Relaxed structures: amorphous SiO2/HfO2 with an oxide layer of 75% La and 25% Be

Each slab has the added oxide between SiO2 below and HfO2 above. Learned potentials melted, quenched and relaxed it. DFT then relaxed only its middle, for up to 12 steps.

A slab (Be2Hf24La6O107Si24), relaxed in r2SCAN:
163
Lattice="10.5 0 0 0 10.5 0 0 0 29" pbc="T T F"
O 7.487 4.775 5.217
O 4.785 4.361 5.326
O 6.222 2.207 5.489
O 9.976 4.324 5.65
O 2.153 3.563 5.686
O 9.567 6.902 5.682
Si 6.265 3.812 5.775
O 1.538 8.068 5.902
O 0.274 1.742 5.976
Si 8.825 5.439 5.979
O 6.051 10.086 6.049
O 8.296 1.01 6.142
O 9.984 9.557 6.071
Si 0.625 3.317 6.22
Si 3.409 4.463 6.209
O 2.889 5.972 6.231
O 4.306 8.141 6.306
Si 10.488 8.053 6.42
Si 6.728 1.001 6.473
Si 9.77 0.587 6.563
Si 2.859 7.511 6.67
Si 5.507 8.925 7.052
O 6.395 3.799 7.395
O 8.242 5.737 7.466
O 6.797 7.999 7.49
O 3.838 4.085 7.743
O 0.604 3.731 7.774
O 6.477 1.127 8.101
O 0.049 7.833 8.072
O 9.853 0.628 8.17
Si 7.15 6.618 8.283
O 2.609 7.785 8.254
Si 5.287 4.387 8.405
O 4.895 9.647 8.37
O 5.663 5.964 8.471
Si 1.281 8.2 9.085
Si 5.657 0.315 9.229
Si 0.323 3.479 9.323
O 1.153 9.776 9.541
Si 0.066 0.49 9.582
O 9.256 3.649 9.646
O 7.77 7.015 9.709
O 4.494 1.195 9.893
O 0.744 1.966 9.89
O 5.223 3.71 9.875
O 1.075 4.712 10.023
O 1.324 7.325 10.44
O 6.753 10.331 10.369
O 9.432 0.205 10.699
Si 4.444 2.579 10.776
O 7.626 2.199 10.975
Si 0.763 5.932 11.027
Si 8.491 3.567 11.084
Si 7.921 0.621 11.225
O 2.962 2.944 11.217
O 7.552 4.889 11.214
Si 8.081 6.454 11.198
O 9.702 6.175 11.351
O 5.234 2.212 12.167
O 9.514 3.351 12.343
O 7.656 7.497 12.323
O 1.352 5.403 12.422
Be 5.28 8.802 12.562
La 1.42 2.425 12.742
O 7.997 0.378 12.822
O 4.824 7.445 12.796
O 5.205 10.175 12.958
Si 4.812 1.181 13.37
Be 2.318 5.263 13.582
O 3.241 1.307 13.804
O 7.617 4.786 13.951
O 10.206 7.532 14.041
La 9.939 5.333 14.061
La 8.437 8.861 14.147
O 2.751 6.585 14.202
Si 4.321 6.891 14.198
O 2.259 3.931 14.271
La 7.946 2.348 14.365
O 5.025 5.445 14.615
O 5.623 1.778 14.656
Si 6.636 5.476 15.01
O 10.274 2.198 15.056
O 6.862 7.084 15.283
O 4.465 8.019 15.395
O 10.419 9.877 15.458
La 1.342 8.031 15.654
La 3.706 2.879 15.764
O 0.344 5.857 16.035
O 6.921 9.33 16.074
O 6.949 4.66 16.344
Si 5.821 8.123 16.344
O 8.234 1.347 16.482
Hf 10.228 0.942 16.606
O 2.306 1.611 17.269
O 5.627 6.842 17.515
O 5.262 1.333 17.63
O 4.858 4.026 17.647
O 5.162 9.219 17.631
O 2.094 9.414 17.638
Hf 7.109 0.158 17.742
O 2.072 6.797 17.73
O 8.94 6.895 17.71
O 2.002 4.267 17.77
O 9.049 4.308 17.88
O 8.994 9.863 17.901
Hf 0.227 5.578 17.982
Hf 3.591 0.215 18.123
Hf 7.426 5.616 18.078
Hf 3.616 5.531 18.26
O 0 1.868 18.59
O 7.282 1.805 19.09
Hf 1.833 2.815 19.149
Hf 5.372 2.805 19.187
Hf 9.05 8.35 19.239
Hf 8.937 2.943 19.313
Hf 1.898 8.233 19.297
O 0.217 7.01 19.424
Hf 5.498 8.101 19.378
O 3.578 1.731 19.523
O 7.07 4.279 19.639
O 3.79 6.993 19.591
O 7.204 7.048 19.558
O 7.042 9.593 19.619
O 0.258 4.172 19.763
O 3.633 4.265 19.802
O 0.26 9.456 19.823
O 3.678 9.541 19.779
O 1.927 3.106 21.403
O 5.43 3.103 21.401
O 8.924 3.105 21.4
O 1.931 8.356 21.407
O 5.425 8.354 21.4
O 8.926 8.354 21.403
O 1.927 0.384 21.599
O 5.425 0.383 21.599
O 8.927 0.381 21.597
O 1.928 5.634 21.597
O 5.427 5.632 21.595
O 8.928 5.633 21.597
Hf 0.176 4.521 21.885
Hf 3.677 4.52 21.883
Hf 7.176 4.52 21.884
Hf 0.177 9.771 21.888
Hf 3.676 9.769 21.889
Hf 7.175 9.77 21.885
Hf 1.927 1.857 22.987
Hf 5.426 1.857 22.988
Hf 8.926 1.858 22.985
Hf 1.929 7.105 22.989
Hf 5.427 7.106 22.985
Hf 8.927 7.106 22.988
O 0.176 0.712 23.412
O 3.675 0.71 23.414
O 7.177 0.711 23.41
O 0.174 3.153 23.358
O 3.678 3.152 23.359
O 7.177 3.154 23.361
O 0.178 5.96 23.412
O 3.679 5.959 23.41
O 7.178 5.961 23.409
O 0.176 8.402 23.363
O 3.68 8.401 23.365
O 7.174 8.403 23.36

A slab (Be2Hf24La6O107Si24), relaxed in r2SCAN:
163
Lattice="10.5 0 0 0 10.5 0 0 0 29" pbc="T T F"
O 8.751 1.072 5.252
O 0.899 1.515 5.368
O 9.747 3.645 5.459
O 7.981 8.925 5.529
O 6.188 0.344 5.729
O 9.071 6.394 5.736
O 3.649 1.097 5.783
Si 9.928 2.061 5.839
Si 7.746 10.481 5.969
O 7.373 4.471 6.108
Si 8.949 4.845 6.241
Si 2.13 1.106 6.367
Si 8.864 7.868 6.411
O 10.311 8.581 6.49
Si 5.07 1.144 6.582
O 5.533 2.681 6.748
O 1.906 10.106 6.944
Si 6.373 3.944 7.258
O 9.815 1.931 7.468
O 2.064 2.247 7.5
O 8.029 0.079 7.575
O 5.334 5.141 7.599
Si 0.784 9.171 7.627
O 9.45 4.824 7.798
O 8.181 7.773 7.896
O 4.922 0.519 8.082
O 1.421 7.861 8.312
Si 9.256 0.728 8.407
O 7.304 3.575 8.552
O 10.433 10.126 8.639
O 3.167 4.187 8.749
Si 4.35 5.271 8.868
O 3.718 6.763 8.947
Si 2.384 2.801 8.964
Si 8.471 4.568 9.111
Si 2.66 7.895 9.332
Si 4.136 0.249 9.45
O 3.252 9.391 9.361
Si 8.229 7.526 9.478
O 7.838 5.966 9.65
O 3.248 1.591 9.745
O 8.862 1.087 9.919
O 1.145 3.116 9.951
O 9.699 7.756 10.138
O 7.146 8.563 10.073
O 9.06 3.824 10.395
O 5.016 5.096 10.362
O 5.168 10.373 10.635
O 0.366 5.551 10.824
O 1.941 7.671 10.776
Si 0.389 7.137 11.06
Si 1.186 4.194 11.196
O 2.675 4.758 11.234
Si 6.413 9.476 11.202
Si 8.879 0.752 11.524
O 7.445 0.04 11.824
Si 4.156 4.975 11.766
Si 8.573 3.695 11.946
O 6.97 3.88 12.024
O 9.904 10.224 12.149
O 8.954 2.157 12.328
O 5.989 8.526 12.414
O 0.951 3.486 12.629
O 4.492 3.546 12.565
O 0.191 7.65 12.556
O 9.231 4.756 12.934
O 4.133 6.142 12.859
La 3.628 8.563 13.005
Be 0.381 9.478 13.066
Si 6.004 3.425 13.234
O 1.812 10.053 13.234
La 2.588 1.722 13.595
O 6.34 1.914 13.599
O 4.423 0.177 13.854
La 7.938 8.697 14.002
Be 0.237 7.4 14.081
Hf 0.038 4.368 14.443
O 5.995 4.423 14.486
O 10.341 8.853 14.527
Si 5.686 0.828 14.646
O 0.753 6.128 14.708
O 2.944 7.881 15.027
O 6.822 10.273 15.063
O 1.835 3.599 15.194
O 8.178 6.817 15.181
La 3.407 5.613 15.309
O 8.882 3.942 15.525
O 2.056 1.122 15.662
O 5.111 1.76 15.835
Hf 7.254 5.225 15.852
La 1.51 9.483 16.052
O 5.447 6.392 16.192
Hf 1.967 2.531 17.154
La 8.922 2.241 17.293
O 3.737 3.768 17.346
O 0.322 3.75 17.413
O 6.833 3.68 17.387
O 10.043 9.062 17.494
O 0.492 1.043 17.716
O 6.993 0.983 17.829
Hf 5.341 2.183 17.773
O 7.467 6.079 17.794
O 3.185 6.429 17.813
Hf 5.464 7.306 17.922
O 3.498 1.248 18.021
O 0.405 6.51 18.047
O 7.069 8.549 18.142
O 4.401 8.92 18.126
Hf 8.943 7.558 18.298
Si 1.866 7.066 18.57
O 1.855 8.671 18.814
O 8.888 3.59 19.234
Hf 0.15 4.64 19.226
Hf 3.645 4.632 19.232
Hf 0.096 10.168 19.222
O 1.953 3.579 19.316
Hf 7.17 4.649 19.261
Hf 3.565 10.242 19.317
Hf 7.281 10.184 19.325
O 5.355 3.505 19.465
O 5.384 6.115 19.601
O 8.939 0.835 19.689
O 5.408 0.569 19.793
O 8.965 6.047 19.797
O 8.986 8.818 19.78
O 1.816 0.563 19.905
O 1.967 6.095 19.878
O 3.654 4.827 21.447
O 7.155 4.829 21.445
O 0.154 10.084 21.445
O 3.655 10.079 21.443
O 7.159 10.078 21.443
O 0.162 4.835 21.45
O 0.157 2.112 21.636
O 3.657 2.105 21.64
O 7.159 2.105 21.639
O 0.159 7.36 21.639
O 3.657 7.354 21.642
O 7.158 7.354 21.64
Hf 1.905 0.994 21.925
Hf 5.406 0.992 21.927
Hf 8.909 0.992 21.929
Hf 1.907 6.242 21.934
Hf 5.407 6.241 21.93
Hf 8.909 6.243 21.929
Hf 0.158 3.578 23.031
Hf 3.656 3.576 23.031
Hf 7.158 3.576 23.029
Hf 0.158 8.83 23.029
Hf 3.658 8.828 23.027
Hf 7.159 8.827 23.028
O 1.907 4.871 23.41
O 5.405 4.869 23.403
O 8.905 4.87 23.401
O 1.906 10.122 23.398
O 5.407 10.12 23.4
O 8.905 10.121 23.404
O 1.905 2.428 23.454
O 5.408 2.428 23.453
O 8.909 2.429 23.456
O 1.907 7.682 23.457
O 5.408 7.679 23.454
O 8.909 7.679 23.456

A slab (Be2Hf24La6O107Si24), relaxed in r2SCAN:
163
Lattice="10.5 0 0 0 10.5 0 0 0 30" pbc="T T F"
O 8.5 3.417 5.332
O 6.526 1.433 5.85
Si 7.221 2.867 6.251
O 3.839 0.305 6.42
O 5.876 3.805 6.464
Si 9.366 3.855 6.721
Si 5.399 0.698 6.816
O 0.466 3.497 6.941
O 9.153 5.465 6.874
O 6.089 9.77 7.084
O 1.533 9.385 7.271
Si 2.679 0.043 7.568
O 8.234 2.994 7.604
O 3.312 3.668 7.564
O 7.688 7.738 7.662
O 1.906 1.447 7.8
Si 4.943 3.433 7.775
Si 1.785 3.06 7.866
O 5.182 1.82 8.007
Si 8.811 6.591 7.995
O 10.291 7.312 8.187
Si 6.584 8.789 8.252
Si 1.046 8.331 8.45
O 2.461 7.602 8.893
O 5.242 8.067 8.874
O 3.459 9.999 8.914
O 5.672 4.279 8.955
O 8.081 5.749 9.192
O 7.314 9.8 9.3
O 1.367 3.552 9.363
Si 3.756 8.474 9.445
O 0.505 9.265 9.664
Si 6.741 5.08 9.893
O 3.353 5.226 10.383
Si 2.366 3.946 10.628
O 5.832 6.162 10.693
Si 7.581 10.179 10.818
O 9.105 0.147 10.91
O 3.355 2.606 10.886
O 3.878 7.887 10.95
O 7.263 4.104 11.08
Si 10.495 9.784 11.148
O 6.666 0.958 11.234
Si 4.297 6.297 11.188
O 1.434 4.17 11.88
O 7.151 8.991 11.868
O 3.803 0.128 12.11
O 0.835 0.319 12.088
O 10.132 8.541 12.113
Si 3.737 1.763 12.194
Si 7.664 4.181 12.647
Si 6.61 1.498 12.749
O 4.116 6.066 12.768
O 5.16 2.235 12.884
O 9.153 4.687 12.921
La 0.12 2.805 12.968
O 7.774 2.566 13.072
O 2.616 8.293 13.278
Si 3.668 9.512 13.308
O 2.678 2.18 13.374
Si 6.707 9.143 13.424
Be 3.045 6.834 13.533
O 5.11 8.866 13.634
O 6.708 4.93 13.713
O 6.852 0.259 13.779
La 0.429 9.134 14.083
O 7.536 8.289 14.496
O 3.048 10.377 14.588
Si 2.398 1.352 14.754
O 2.726 6.067 14.819
O 0.276 6.825 14.848
O 0.798 4.174 14.895
O 0.819 1.326 14.984
La 4.72 4.779 15.012
La 8.63 5.936 15.006
Si 1.267 5.661 15.393
O 3.119 2.227 15.92
O 8.777 3.786 16.177
O 9.909 9.328 16.217
O 5.6 2.85 16.323
Si 4.386 1.934 16.949
O 4.986 5.75 16.916
La 7.455 9.126 16.851
La 0.46 2.915 16.995
O 1.266 5.468 17
O 7.955 0.902 17.129
O 8.431 6.864 17.117
O 4.888 0.439 17.177
Hf 7.456 2.818 17.241
Si 0.072 9.488 17.668
O 0.916 0.341 17.942
O 3.839 2.397 18.403
O 0.561 8.103 18.413
O 9.309 2.502 18.615
O 6.96 4.386 18.616
O 3.116 7.349 18.732
O 9.286 9.649 18.708
O 6.463 7.147 18.85
Hf 8.202 5.996 18.888
Hf 4.68 6.07 18.894
O 6.56 1.942 19.023
O 2.976 4.812 18.951
O 10.081 5.056 18.975
Hf 1.414 6.121 19.01
O 6.577 9.884 19.03
Hf 4.856 0.656 19.334
O 3.027 10.327 19.317
Be 1.577 0.572 19.449
Hf 8.232 0.799 19.386
O 1.372 2.209 19.847
Hf 3.048 3.34 20.317
O 8.486 7.414 20.329
Hf 9.991 3.502 20.399
Hf 3.042 8.6 20.401
Hf 10.128 8.632 20.447
Hf 6.552 3.386 20.485
Hf 6.54 8.449 20.472
O 4.95 4.734 20.642
O 4.741 7.443 20.608
O 1.295 7.395 20.681
O 4.725 2.158 20.756
O 8.258 4.729 20.846
O 1.076 10.087 20.759
O 8.357 2.179 20.871
O 1.297 4.624 20.861
O 4.907 9.88 20.934
O 8.334 9.932 20.951
O 3.052 3.567 22.535
O 6.549 3.571 22.537
O 10.055 3.575 22.533
O 3.054 8.819 22.526
O 6.554 8.823 22.53
O 10.053 8.825 22.534
O 3.055 0.846 22.728
O 6.556 0.85 22.723
O 10.055 0.851 22.72
O 3.053 6.093 22.722
O 6.555 6.098 22.724
O 10.052 6.102 22.731
Hf 1.3 4.983 23.017
Hf 4.803 4.979 23.016
Hf 8.304 4.985 23.018
Hf 1.304 10.233 23.012
Hf 4.805 10.232 23.012
Hf 8.305 10.234 23.012
Hf 3.054 2.316 24.119
Hf 6.555 2.316 24.118
Hf 10.056 2.318 24.114
Hf 3.055 7.567 24.109
Hf 6.555 7.569 24.113
Hf 10.055 7.572 24.119
O 1.303 1.168 24.541
O 4.807 1.169 24.54
O 8.305 1.168 24.541
O 1.3 3.61 24.491
O 4.8 3.611 24.495
O 8.306 3.61 24.488
O 1.306 6.421 24.542
O 4.804 6.42 24.536
O 8.302 6.422 24.547
O 1.306 8.862 24.485
O 4.803 8.861 24.484
O 8.303 8.864 24.486

A slab (Be2Hf24La6O107Si24), relaxed in r2SCAN:
163
Lattice="10.5 0 0 0 10.5 0 0 0 29" pbc="T T F"
O 1.021 2.878 5.28
O 8.848 3.365 5.259
O 9.662 0.844 5.41
O 3.728 3.622 5.445
O 8.934 8.699 5.407
O 1.872 5.429 5.466
O 8.555 5.945 5.489
O 5.6 1.878 5.748
O 6.349 4.383 5.741
Si 10.038 2.383 5.799
Si 2.183 3.877 5.875
Si 7.954 4.515 6.006
O 3.03 7.819 6.094
Si 8.817 10.15 6.142
Si 5.149 3.364 6.193
Si 9.135 7.288 6.208
O 4.617 9.996 6.262
O 7.244 10.468 6.258
Si 1.817 6.752 6.422
O 0.26 7.228 6.386
Si 5.798 0.552 6.638
Si 4.233 8.568 6.928
O 5.679 7.827 7.124
O 10.024 2.492 7.427
O 2.139 3.711 7.496
O 8.171 4.303 7.621
O 8.223 7.359 7.567
O 9.385 9.998 7.643
O 4.959 3.397 7.821
O 2.187 6.271 7.933
O 5.723 0.973 8.22
Si 6.803 7.678 8.293
Si 9.48 3.697 8.369
O 3.749 8.803 8.443
O 1.15 9.013 8.44
O 0.044 4.913 8.472
Si 1.66 4.864 8.528
Si 10.202 9.527 8.924
Si 5.221 2.299 9.011
O 6.871 9.044 9.169
O 6.521 6.499 9.376
Si 2.497 9.075 9.379
O 0.008 0.466 9.69
O 3.841 2.372 9.832
O 2.588 0.096 9.919
O 9.182 3.265 9.875
O 2.229 4.481 9.979
O 9.302 8.727 10.009
O 6.358 2.388 10.177
Si 7.794 9.135 10.498
Si 1.26 0.642 10.688
O 2.326 8.153 10.697
Si 2.823 3.186 10.772
Si 6.859 6.318 10.958
O 1.55 2.168 11.134
O 7.622 0.105 11.163
O 8.223 5.418 11.185
Si 8.961 3.935 11.347
Si 6.968 1.607 11.493
O 7.347 7.878 11.501
O 5.726 5.671 11.832
O 0.986 10.126 11.922
O 8.012 2.773 12.033
Si 1.554 8.578 12.093
O 3.381 3.605 12.202
O 10.251 4.272 12.206
O 0.427 7.525 12.447
O 5.95 1.433 12.709
La 5.592 3.935 13.301
O 2.642 8.721 13.288
La 9.151 6.815 13.503
La 1.346 3.638 13.703
O 7.913 4.755 14.238
O 8.901 9.382 14.204
La 6.385 9.644 14.31
O 6.158 7.273 14.612
Si 2.502 9.468 14.722
O 3.467 4.288 14.81
O 1.264 0.073 14.887
O 10.021 2.481 14.915
O 0.131 5.337 14.928
O 3.946 10.116 15.11
Hf 9.731 0.421 15.187
O 7.584 0.865 15.412
O 5.522 2.986 15.727
Hf 9.13 4.252 15.673
O 2.155 8.433 15.936
Si 4.09 3.653 16.148
Hf 6.306 6.933 16.484
O 7.243 8.687 16.518
O 7.779 5.604 16.825
Hf 6.801 1.863 16.867
O 3.051 2.615 16.867
O 9.646 0.259 17.202
O 8.318 3.082 17.185
O 4.465 4.902 17.157
La 2.431 6.574 17.233
O 4.651 7.686 17.385
La 2.979 10.386 17.462
O 5.113 0.898 17.632
O 10.024 5.006 17.779
Be 2.279 3.068 18.096
O 9.806 7.991 18.13
Hf 8.17 9.311 18.171
O 7.506 0.781 18.638
O 0.933 2.55 18.593
Be 9.893 6.478 18.584
O 2.45 4.454 18.728
Hf 7.863 4.608 18.655
O 2.549 8.372 18.714
O 6.301 3.16 18.865
Hf 10.001 1.179 19.048
O 6.249 5.781 18.956
O 1.153 10.476 19.058
O 6.718 8.572 19.188
Hf 4.649 4.559 19.255
O 0.895 6.474 19.291
Hf 4.834 8.061 19.362
Hf 5.58 1.238 19.519
Hf 0.479 4.426 19.466
Hf 0.688 8.556 19.547
O 9.233 3.036 19.83
O 8.99 5.937 19.805
O 4.306 10.003 19.808
O 4.056 2.645 19.887
O 3.89 6.332 19.939
O 9.351 9.83 19.895
O 5.19 1.086 21.53
O 10.438 1.083 21.51
O 5.188 4.584 21.529
O 10.438 4.578 21.514
O 5.191 8.08 21.528
O 10.438 8.084 21.512
O 2.662 1.082 21.717
O 7.909 1.079 21.714
O 2.664 4.578 21.72
O 7.909 4.58 21.707
O 2.665 8.083 21.719
O 7.91 8.079 21.704
Hf 3.78 2.83 22.015
Hf 9.027 2.83 21.992
Hf 3.781 6.331 22.012
Hf 9.029 6.33 21.992
Hf 3.779 9.833 22.012
Hf 9.027 9.829 21.991
Hf 1.186 1.079 23.1
Hf 6.445 1.078 23.111
Hf 1.19 4.577 23.102
Hf 6.446 4.579 23.109
Hf 1.19 8.081 23.1
Hf 6.447 8.077 23.107
O 2.337 2.827 23.536
O 5.151 2.834 23.489
O 7.594 2.831 23.525
O 10.395 2.829 23.467
O 2.336 6.33 23.529
O 5.15 6.331 23.488
O 7.594 6.33 23.523
O 10.396 6.331 23.466
O 2.335 9.83 23.533
O 5.15 9.833 23.484
O 7.593 9.824 23.525
O 10.394 9.835 23.466

A slab (Be2Hf24La6O107Si24), relaxed in r2SCAN:
163
Lattice="10.5 0 0 0 10.5 0 0 0 29" pbc="T T F"
O 0.058 4.29 5.087
O 0.013 8.662 5.079
O 9.067 2.102 5.196
O 8.322 10.027 5.158
O 1.52 6.485 5.33
O 8.272 7.332 5.353
O 2.578 8.879 5.419
O 6.614 1.457 5.477
O 2.605 4.09 5.452
O 8.034 4.657 5.549
Si 9.034 8.709 5.729
Si 8.101 0.973 5.832
Si 9.26 3.594 5.756
Si 1.323 4.971 5.827
Si 1.286 8.006 5.808
O 4.821 10.1 5.842
O 4.25 2.17 5.936
O 4.728 7.453 5.973
Si 5.319 1.043 6.332
O 4.949 4.838 6.275
Si 3.943 8.838 6.269
Si 3.852 3.66 6.365
Si 8.076 6.075 6.356
Si 5.199 6.271 6.979
O 6.773 6.34 7.24
O 9.481 3.463 7.373
O 9.29 6.03 7.438
O 1.049 8.034 7.42
O 9.126 8.83 7.353
O 8.233 0.871 7.455
O 1.112 4.947 7.455
O 3.565 8.89 7.848
O 5.707 0.946 7.923
O 3.523 3.583 7.925
Si 10.117 4.784 8.077
O 4.507 6.543 8.427
Si 10.39 8.672 8.356
Si 7.152 0.854 8.674
O 1.491 1.993 8.701
O 0.341 10.087 8.979
Si 3.982 7.931 9.059
Si 2.684 3.052 9.189
O 9.865 7.635 9.465
O 7.325 2.193 9.592
Si 0.672 0.993 9.674
O 10.171 4.769 9.675
O 7.391 10.117 9.773
O 9.843 1.8 10.047
O 3.629 2.131 10.138
O 2.161 4.332 10.108
O 2.749 8.166 10.12
O 5.093 8.457 10.159
Si 8.464 2.169 10.741
Si 0.85 4.992 10.819
O 1.515 0.803 11.048
Si 9.692 7.333 11.04
Si 3.853 8.789 11.207
O 0.684 6.586 11.298
Si 3.067 1.261 11.4
Si 7.795 9.855 11.383
O 9.089 8.822 11.509
O 3.865 10.357 11.551
O 8.426 3.442 11.698
O 8.139 0.934 11.806
O 8.739 6.213 11.78
O 0.437 4.194 12.169
Be 9.396 4.512 12.352
O 3.74 7.846 12.468
O 6.767 9.46 12.577
O 3.055 2.138 12.716
O 6.119 4.734 13.289
Hf 7.586 6.01 13.604
La 7.551 2.524 13.792
O 9.004 4.7 13.921
La 1.289 2.358 14.089
Si 3.577 7.872 14.08
O 9.576 1.736 14.252
O 8.268 7.758 14.329
O 2.841 6.456 14.499
O 5.144 7.742 14.561
Hf 6.8 9.021 14.609
O 2.747 9.135 14.568
La 4.709 4.977 15.036
O 5.639 2.696 15.198
La 0.543 6.284 15.181
O 7.999 0.011 15.424
Be 9.417 0.673 15.369
O 3.231 1.519 15.459
O 6.826 5.86 15.529
O 5.471 0.02 15.695
O 1.414 4.108 15.652
Si 4.774 1.487 15.833
O 0.118 0.61 16.32
O 1.088 7.882 16.61
La 2.157 10.03 16.567
O 6.75 8.429 16.765
Hf 6.888 6.498 17.419
Hf 6.937 10.398 17.397
O 5.055 1.714 17.49
O 7.838 1.736 17.613
Hf 1.533 3.984 17.633
O 5.465 4.807 17.565
O 8.087 4.757 17.679
O 0.341 5.681 17.662
O 2.163 2.037 17.823
O 2.926 5.493 17.766
O 3.347 8.479 18.067
Hf 6.814 3.312 18.2
O 8.586 9.793 18.345
Hf 1.734 7.188 18.385
La 10.069 1.164 18.636
O 8.503 6.989 18.572
O 10.414 3.454 18.721
Hf 3.716 1.952 19.045
O 5.541 6.88 19.039
O 0.768 9.321 19.011
O 5.942 10.138 19.21
Hf 4.304 5.208 19.32
Hf 9.437 5.181 19.28
Hf 9.531 8.453 19.424
Hf 4.656 8.663 19.497
O 5.303 3.24 19.655
O 3.078 0.368 19.835
O 2.728 3.675 19.754
O 7.822 3.709 19.942
O 0.31 6.853 19.884
O 2.933 6.519 20.139
O 8.584 0.914 20.816
O 0.672 1.486 20.972
O 0.294 4.699 21.11
O 3.53 8.919 21.104
O 8.595 5.855 21.192
O 8.767 8.686 21.248
O 5.178 5.069 21.308
O 6.083 8.443 21.39
Hf 1.686 3.238 21.554
Hf 6.67 3.551 21.575
Hf 1.971 10.393 21.589
O 5.975 1.629 21.73
Hf 7.112 10.289 21.657
Hf 1.578 6.5 21.811
O 1.12 8.469 21.926
O 2.998 1.789 22.081
Hf 7.249 6.972 22.337
Hf 9.669 1.474 22.5
O 8.303 2.969 22.621
O 2.614 4.695 22.56
Hf 9.458 4.782 22.717
Hf 4.457 8.609 22.793
O 7.18 5.045 23.023
O 3.161 7.022 23.018
Hf 9.842 8.752 22.958
O 0.49 0.024 23.11
O 0.266 3.162 23.142
Hf 4.468 5.282 23.123
Hf 4.585 1.379 23.163
O 0.041 6.442 23.203
O 8.492 10.43 23.165
O 3.263 10.171 23.322
O 5.776 10.19 23.283
O 4.915 3.329 23.637
O 5.546 6.995 23.556
O 8.308 7.73 23.73

A slab (Be2Hf24La6O107Si24), relaxed in r2SCAN:
163
Lattice="10.5 0 0 0 10.5 0 0 0 29" pbc="T T F"
O 4.976 3.59 5.487
O 7.311 4.863 5.539
O 5.118 6.359 5.548
O 6.064 8.851 5.6
O 5.819 0.955 5.689
O 8.28 0.032 5.82
O 8.697 2.614 5.793
O 0.345 1.408 5.866
O 3.318 1.573 5.966
Si 5.746 4.946 6.004
Si 4.845 2.131 6.239
O 3.46 8.271 6.203
Si 6.719 10.214 6.224
O 9.864 5.05 6.297
Si 5.002 7.804 6.277
Si 9.296 1.217 6.37
Si 8.514 4.124 6.351
Si 1.825 1.175 6.544
O 1.703 10.051 6.549
O 1.164 7.209 6.755
Si 2.095 8.552 7.029
Si 0.31 5.913 7.329
O 5.679 4.941 7.636
O 5.481 2.404 7.749
O 1.847 2.175 7.832
O 7.958 3.794 7.848
O 5.318 7.782 7.877
O 6.62 9.999 7.862
O 9.252 0.925 7.999
O 1.253 4.799 8.061
Si 6.4 3.652 8.32
O 9.771 6.56 8.354
O 2.117 8.838 8.628
Si 1.799 3.466 8.81
Si 5.643 9.071 8.811
O 8.858 8.914 9.028
O 4.357 10.012 9.129
Si 8.904 0.086 9.335
O 3.335 3.565 9.344
Si 9.499 7.518 9.652
Si 2.865 9.727 9.755
O 5.981 3.829 9.87
O 7.565 0.812 9.962
O 0.8 2.937 10.004
O 2.195 0.667 10.053
O 6.199 8.592 10.251
O 10.113 0.444 10.364
Si 4.532 3.278 10.456
O 8.471 6.549 10.477
O 0.279 7.765 10.633
Si 0.896 1.367 10.761
O 5.091 1.761 10.903
O 2.718 8.82 11.072
Si 6.662 1.305 11.236
O 3.885 3.957 11.752
Si 1.496 7.967 11.783
La 0.616 4.674 11.893
Si 6.352 8.879 11.851
O 7.402 2.519 12.011
Si 8.125 6.425 12.074
O 2.094 6.479 12.073
O 6.593 10.448 12.131
O 1.063 1.726 12.28
O 7.011 5.236 12.398
O 7.498 7.89 12.411
O 5.023 8.478 12.703
O 9.454 6.051 12.88
O 1.054 8.713 13.126
Si 7.084 3.69 13.159
La 4.364 5.943 13.219
La 3.474 2.396 13.628
O 1.435 3.862 13.604
O 5.62 3.479 13.758
O 3.997 0.237 13.903
Si 4.627 9.297 14.144
O 8.35 3.677 14.154
O 3.497 8.281 14.72
O 8.47 10.483 14.815
La 9.834 1.806 14.959
Be 1.706 4.32 15.043
O 6.016 9.35 14.978
O 3.241 4.473 15.101
Hf 1.573 8.85 15.111
O 5.248 6.099 15.158
La 9.14 5.757 15.439
O 7.989 7.752 15.43
Si 7.62 9.325 15.488
O 0.94 0.2 15.603
O 0.608 7.268 15.725
O 0.464 3.981 15.861
Be 4.289 5.184 15.941
La 5.99 7.321 17.137
O 7.414 9.573 17.119
O 7.375 5.231 17.289
O 2.088 8.96 17.276
O 9.947 1.916 17.396
O 4.624 5.173 17.437
O 7.277 2.094 17.508
O 4.781 9.343 17.547
O 1.969 2.115 17.553
O 4.771 2.079 17.57
O 1.977 5.57 17.603
O 10.082 9.079 17.648
O 9.956 5.649 17.653
Hf 0.859 0.297 17.775
Hf 0.858 3.831 17.897
Hf 0.806 7.308 17.889
Hf 6.012 0.434 17.965
Hf 6.126 3.726 17.991
O 7.575 7.392 18.917
Hf 3.465 9.025 19.037
Hf 8.694 2.032 19.056
Hf 3.374 2.073 19.075
Hf 3.402 5.584 19.1
Hf 8.56 5.611 19.085
Hf 8.682 9.089 19.062
O 2.307 0.24 19.198
O 7.504 0.293 19.349
O 2.248 7.374 19.322
O 2.305 3.821 19.381
O 7.517 3.808 19.43
O 4.75 7.258 19.407
O 10.075 0.385 19.495
O 10.038 3.736 19.462
O 4.8 0.378 19.583
O 4.825 3.809 19.566
O 10.021 7.325 19.562
O 3.647 2.068 21.196
O 8.898 2.064 21.195
O 3.649 5.561 21.19
O 8.897 5.566 21.19
O 3.647 9.078 21.188
O 8.895 9.076 21.186
O 0.922 2.067 21.394
O 6.173 2.063 21.384
O 0.919 5.563 21.387
O 6.171 5.559 21.391
O 0.92 9.068 21.384
O 6.169 9.063 21.388
Hf 5.054 0.314 21.676
Hf 10.304 0.316 21.679
Hf 5.054 3.81 21.681
Hf 10.306 3.813 21.682
Hf 5.06 7.312 21.678
Hf 10.307 7.316 21.674
Hf 2.39 2.065 22.782
Hf 7.637 2.061 22.777
Hf 2.392 5.563 22.773
Hf 7.642 5.56 22.776
Hf 2.391 9.068 22.771
Hf 7.642 9.065 22.773
O 3.68 0.316 23.15
O 3.684 7.317 23.143
O 8.934 7.317 23.143
O 1.238 0.313 23.205
O 6.487 0.314 23.202
O 8.929 0.313 23.151
O 1.241 3.817 23.208
O 3.682 3.815 23.154
O 6.49 3.809 23.206
O 8.929 3.815 23.15
O 1.245 7.316 23.196
O 6.495 7.311 23.202
